Computed properties of TaNbBiO7F (Amm2)

TaNbBiO7F was built from Nb2SbO7F (Cmmm; itself a constructed crystal) by replacing 50% of the Nb by Ta in an ordered pattern, then replacing Sb by Bi.

Method
VASP relaxed the cell in r2SCAN, with PBE PAW potentials (O, F, Nb_sv, Ta_pv, Bi_d), a 520 eV cutoff, Gaussian smearing of 0.1 eV. That geometry also served for the hybrid HSE06 (VASP). A copy was also relaxed with PBEsol (Quantum ESPRESSO).

Computing times, on virtual CPUs of a shared Intel Xeon server
Method | k-points | One run
r2SCAN (VASP) | 5×5×8 | not given
r2SCAN (GPAW) | 5×5×8 | 4 min on 8 CPUs
PBEsol (Quantum ESPRESSO) | 5×5×8 | not given
rMS-RPBEl (VASP) | 5×5×8 | not given
TPSS (VASP) | 5×5×8 | not given
HSE06 (VASP) | 3×3×4 | not given
One run is the wall time to compute the 11-atom cell from scratch, at fixed geometry with those k-points, plus any analysis of its bands, orbitals and charges, which differs between methods.

A machine-learned potential finds that this structure, once disturbed, distorts and gains at least 17 meV per atom. Spin-orbit coupling is left out of the properties listed below, though the crystal holds Bi. The density of states is a broadened average over interpolated bands, and can be 20% or more from the value at the Fermi level itself.

Properties
Property | Method and value
Band gap (eV) | r2SCAN gives 0.22, HSE06 gives 1.07, PBEsol gives 0.00
Formation energy (eV/atom) | r2SCAN gives −2.364, PBEsol gives −2.182
Volume per atom (Å³) | r2SCAN gives 12.72, PBEsol gives 12.70
Density of states within 0.4 eV of E_F (states/eV per atom) | PBEsol gives 0.13

In GPAW, r2SCAN gives a band gap of 0.35 eV.

Stability
At 0 K, the machine-learned potential SevenNet-l3i5 finds it unstable, with imaginary vibration at the zone centre (down to 289i cm⁻¹).

Structure
Orthorhombic, Amm2 (No. 38), with a = 3.889 Å, b = 6.468 Å, c = 11.126 Å
O 2b (1/2, 0, 0.9803), 2b (1/2, 0, 0.6835), 2b (1/2, 0, 0.3193), 4d (0, 0.310, 0.3470), 4d (0, 0.188, 0.1559)
F 2a (0, 0, 0.5036)
Ta 2a (0, 0, 0.6986)
Nb 2a (0, 0, 0.3063)
Bi 2a (0, 0, 0.0027)